Relaxed structures: Bi2Se3 on SnS2

In the stack, the two sheets are strained by up to about 3% to share a cell.

The stack (Bi6S8Se9Sn4), relaxed in r2SCAN+rVV10:
27
Lattice="7.2341 0 0 -3.6171 6.2649 0 0 0 27.3076" pbc="T T F"
S -0.005 2.091 6.983
S 3.618 2.085 6.984
S -1.803 5.224 6.984
S 1.81 5.218 6.984
Sn 0 0.001 8.462
Sn 3.618 0 8.468
Sn -1.806 3.133 8.465
Sn 1.808 3.132 8.464
S 5.422 1.037 9.95
S 1.8 1.052 9.946
S 3.63 4.174 9.94
S 0.005 4.179 9.956
Se 2.73 0.16 13.33
Se -0.889 2.265 13.327
Se 2.706 4.349 13.34
Bi 0.31 0.172 14.872
Bi 3.928 2.256 14.875
Bi 0.309 4.347 14.87
Se 5.133 0.179 16.805
Se 1.518 2.254 16.806
Se -2.109 4.346 16.808
Bi 2.721 0.17 18.74
Bi -0.896 2.258 18.74
Bi 2.722 4.346 18.74
Se 0.31 0.168 20.278
Se 3.927 2.258 20.277
Se 0.308 4.347 20.279
